Relaxed surfaces of HfTiGaFe3 (R3m)

Miller indices refer to the conventional cell with roughly a = 5.0 Å, c = 12.2 Å. A slab's termination, or an adsorbate's site, needn't be the most stable one. Unless it was free, the lattice is the bulk crystal's, which may come from another functional.

A (0001) slab (18 Fe, 6 Ga, 6 Hf and 6 Ti atoms, net moment 25.2 μB), relaxed in r2SCAN with the first 14 atoms held:
36
Lattice="4.9045 0 0 0 8.4949 0 0 0 27.2652" pbc="T T F"
Ga 0 2.832 11.588
Ga 2.452 7.079 11.588
Hf 0 0 12.132
Hf 2.452 4.247 12.132
Fe 2.452 0 13.638
Fe 1.226 2.124 13.638
Fe 3.678 2.124 13.638
Fe 0 4.248 13.638
Fe 1.226 6.371 13.638
Fe 3.679 6.371 13.638
Ti 0 0 15.127
Ti 2.452 4.247 15.127
Ga 2.452 1.416 15.677
Ga 0 5.663 15.677
Ga 0 0.007 7.463
Hf 2.452 1.355 8.141
Hf 0 5.716 8.208
Fe 0 1.418 9.536
Fe 1.244 3.544 9.506
Fe 3.661 3.544 9.506
Fe 2.452 5.646 9.532
Fe 1.227 7.788 9.545
Fe 3.677 7.788 9.545
Ti 2.452 1.413 11.059
Ti 0 5.662 11.078
Hf 0 2.832 16.188
Hf 2.452 7.08 16.205
Fe 1.225 0.713 17.739
Fe 3.679 0.713 17.739
Fe 2.452 2.851 17.754
Fe 1.238 4.945 17.798
Fe 3.667 4.945 17.798
Fe 0 7.069 17.772
Ti 0 2.726 19.031
Ti 2.452 7.207 19.084
Ga 0 8.493 19.798

A (0001) slab (9 Fe, 3 Ga, 3 Hf and 3 Ti atoms, net moment 12.8 μB), relaxed in r2SCAN with the first 8 atoms held:
18
Lattice="4.9045 0 0 -2.4523 4.2474 0 0 0 26.7157" pbc="T T F"
Ti 2.452 1.416 11.039
Ga 0 2.832 11.588
Hf 0 0 12.132
Fe 2.452 0 13.638
Fe -1.226 2.124 13.638
Fe 1.226 2.124 13.638
Ti 0 0 15.127
Ga 2.452 1.416 15.677
Ga 0 0 7.494
Hf 2.452 1.416 8.084
Fe 0 1.414 9.537
Fe -1.228 3.54 9.537
Fe 1.228 3.54 9.537
Hf 0 2.832 16.177
Fe 1.213 0.7 17.777
Fe 3.691 0.7 17.777
Fe 2.452 2.846 17.777
Ti 0 2.832 18.995

A (10-11) slab (9 Fe, 3 Ga, 3 Hf and 3 Ti atoms, net moment 13.5 μB), relaxed in r2SCAN with the first 6 atoms held:
18
Lattice="4.9045 0 0 -2.4523 4.3266 0 0 0 25.5231" pbc="T T F"
Ti 2.452 4.249 11.514
Fe 0 2.842 12.001
Hf 2.452 1.418 12.494
Ga 0 1.368 14.009
Fe -1.226 3.537 14.008
Fe 1.226 3.537 14.008
Ti 0 2.813 7.653
Fe 2.452 1.44 7.913
Hf 2.452 4.298 8.518
Fe 1.22 2.141 9.97
Fe 3.685 2.141 9.97
Ga 0 4.309 10.015
Ti 2.452 1.334 15.514
Fe 2.452 4.226 15.998
Hf 0 2.808 16.566
Fe 1.254 0.648 17.861
Fe 3.651 0.648 17.861
Ga 2.452 2.805 18.11

A (01-15) slab (15 Fe, 5 Ga, 5 Hf and 5 Ti atoms, net moment 22.1 μB), relaxed in r2SCAN with the first 12 atoms held:
30
Lattice="4.9045 0 0 2.4523 8.1749 0 0 0 24.8017" pbc="T T F"
Fe 2.452 5.266 10.929
Hf 2.452 0.834 11.748
Fe 1.226 3.426 11.991
Fe 3.679 3.426 11.991
Ga 2.452 7.511 11.986
Ti 4.905 6.01 12.218
Fe 4.905 1.587 13.053
Hf 2.452 5.33 13.873
Ga 4.905 3.833 14.11
Fe 3.679 7.923 14.116
Fe 6.13 7.923 14.116
Ti 2.452 2.332 14.343
Hf 4.905 0.025 7.584
Ga 4.905 6.62 7.638
Fe 1.176 2.617 7.785
Fe 3.729 2.617 7.785
Ti 2.452 5.197 8.144
Fe 2.452 0.768 8.766
Hf 4.905 4.506 9.644
Fe 3.678 7.111 9.837
Fe 6.131 7.111 9.837
Ga 2.452 2.994 9.899
Ti 4.905 1.524 10.128
Fe 4.905 6.1 15.21
Hf 4.905 1.67 15.992
Fe 3.639 4.245 16.212
Fe 6.17 4.245 16.212
Ga 2.452 0.131 16.342
Ti 2.452 6.786 16.329
Fe 2.452 2.474 17.175

A (11-20) slab (15 Fe, 5 Ga, 5 Hf and 5 Ti atoms, net moment 22.5 μB), relaxed in r2SCAN with the first 12 atoms held:
30
Lattice="4.9732 0 0 0.1365 6.9835 0 0 0 26.0354" pbc="T T F"
Fe 0.054 2.621 11.179
Fe 2.609 6.113 11.178
Hf 0.025 0.017 12.405
Ti 2.487 1.723 12.405
Ga 1.327 4.363 12.405
Fe 3.818 4.367 12.405
Fe 0.054 2.621 13.63
Fe 2.609 6.113 13.631
Fe 1.264 0.875 14.857
Ga 3.745 0.872 14.857
Hf 2.58 3.509 14.857
Ti 5.042 5.214 14.857
Ga 1.353 4.364 7.507
Hf 0.154 6.977 7.616
Ti 2.46 1.757 7.706
Fe 3.849 4.386 7.699
Fe 0.076 2.573 8.664
Fe 2.602 6.176 8.664
Fe 1.257 0.863 9.942
Ti 5.03 5.221 9.945
Ga 3.746 0.873 9.991
Hf 2.587 3.516 9.972
Fe 5.023 2.628 16.109
Fe 2.62 6.108 16.113
Ti 2.511 1.774 17.242
Fe 3.822 4.366 17.333
Hf 0.17 6.938 17.252
Ga 1.345 4.342 17.451
Fe 4.898 2.357 18.428
Fe 2.694 6.452 18.435

A (01-12) slab (9 Fe, 3 Ga, 3 Hf and 3 Ti atoms, net moment 13.9 μB), relaxed in r2SCAN with the first 6 atoms held:
18
Lattice="4.9045 0 0 0 4.9732 0 0 0 24.5769" pbc="T T F"
Fe 1.226 2.609 10.992
Fe 3.678 2.609 10.992
Hf 0 0.161 11.88
Fe 2.452 1.4 12.737
Ga 2.452 3.882 12.734
Ti 0 2.624 13.585
Fe 1.317 0.005 7.601
Fe 3.588 0.005 7.601
Hf 2.452 2.541 8.383
Ga 0 1.351 9.235
Fe 0 3.83 9.264
Ti 2.452 0.056 10.126
Fe 1.216 0.192 14.487
Fe 3.689 0.192 14.487
Hf 2.452 2.682 15.306
Fe 0 3.939 16.214
Ga 0 1.496 16.352
Ti 2.452 0.17 16.755

A (11-23) slab (15 Fe, 5 Ga, 5 Hf and 5 Ti atoms, net moment 23.1 μB), relaxed in r2SCAN with the first 11 atoms held:
30
Lattice="4.9732 0 0 2.4184 8.1434 0 0 0 24.7398" pbc="T T F"
Ga 1.327 2.56 10.651
Fe 3.818 2.558 10.654
Fe 5.027 6.63 10.655
Hf 2.58 5.142 10.931
Fe 2.609 0.702 11.706
Ti 5.042 4.41 12.472
Fe 2.609 2.918 12.758
Fe 3.818 6.989 12.757
Ga 6.3 6.991 12.754
Hf 5.134 1.429 13.034
Fe 2.609 5.133 13.809
Fe 4.986 0.049 7.686
Ti 2.553 3.688 8.421
Ga 3.775 6.219 8.443
Fe 5.01 2.204 8.537
Fe 6.272 6.29 8.621
Hf 2.55 0.689 8.823
Fe 5.032 4.422 9.584
Ti 2.498 8.12 10.384
Ti 2.636 0.693 14.579
Ga 3.896 3.265 14.845
Fe 1.415 3.273 14.897
Fe 2.608 7.371 14.863
Hf 5.11 5.869 15.098
Fe 5.163 1.443 15.967
Ti 2.627 5.113 16.524
Fe 6.322 7.729 16.819
Fe 5.214 3.741 16.987
Ga 3.865 7.695 17.022
Hf 2.655 2.155 17.15

A (10-17) slab (21 Fe, 7 Ga, 7 Hf and 7 Ti atoms, net moment 31.3 μB), relaxed in r2SCAN with the first 16 atoms held:
42
Lattice="4.9045 0 0 -2.4523 10.7209 0 0 0 26.0948" pbc="T T F"
Ga 2.452 1.113 11.311
Fe -1.226 6.476 11.306
Fe 1.226 6.476 11.306
Hf 2.452 3.938 11.889
Fe 2.452 8.439 12.116
Ti 0 2.212 12.359
Ga 0 5.04 12.931
Fe -1.226 10.402 12.926
Fe 1.226 10.402 12.926
Hf 0 7.864 13.509
Fe 2.452 1.644 13.735
Ti 2.452 6.139 13.979
Fe 1.226 3.608 14.545
Fe 3.679 3.608 14.545
Ga 2.452 8.966 14.551
Hf 0 1.07 15.129
Ti 0 1.322 7.771
Ga 0 4.077 8.022
Fe -1.206 9.474 8.143
Fe 1.206 9.474 8.143
Hf 0 6.772 8.746
Fe 2.452 0.6 8.882
Ti 2.452 4.947 9.139
Ga 2.452 7.851 9.627
Fe 1.228 2.575 9.66
Fe 3.677 2.575 9.66
Hf 0 0.011 10.336
Fe 0 4.51 10.503
Ti 0 8.976 10.732
Fe 0 5.564 15.366
Ti 0 10.069 15.547
Ga 2.452 2.186 16.133
Fe -1.221 7.516 16.192
Fe 1.221 7.516 16.192
Hf 2.452 5.024 16.766
Fe 2.452 9.495 16.994
Ti 0 3.19 17.215
Fe 1.235 0.678 17.741
Fe 3.67 0.678 17.741
Ga 0 5.98 17.844
Hf 0 8.85 18.195
Fe 2.452 2.638 18.571

A (02-21) slab (15 Fe, 5 Ga, 5 Hf and 5 Ti atoms, net moment 23.9 μB), relaxed in r2SCAN with the first 12 atoms held:
30
Lattice="4.9045 0 0 -2.4523 8.2985 0 0 0 24.6716" pbc="T T F"
Hf 0 7.603 10.383
Fe 0 0.79 10.64
Fe -1.226 4.939 10.64
Fe 1.226 4.939 10.64
Ti 2.452 2.257 10.894
Ga 2.452 6.827 11.685
Hf 0 3.092 12.475
Fe 1.226 0.427 12.733
Fe 3.678 0.427 12.733
Fe 2.452 4.577 12.732
Ti 0 6.044 12.986
Ga 2.452 2.315 13.778
Ga 0 7.524 7.549
Hf 2.452 3.843 8.379
Fe 1.288 1.132 8.598
Fe 3.616 1.132 8.598
Fe 0 5.342 8.573
Ti 2.452 6.828 8.833
Ga 0 3.042 9.548
Hf 2.452 6.873 14.553
Fe 2.452 0.062 14.817
Fe -1.232 4.207 14.836
Fe 1.232 4.207 14.836
Ti 0 1.561 15.107
Ga 0 6.087 15.949
Hf 2.452 2.314 16.647
Fe 0 3.693 16.831
Fe -1.271 8.092 16.818
Fe 1.271 8.092 16.818
Ti 2.452 5.269 17.004
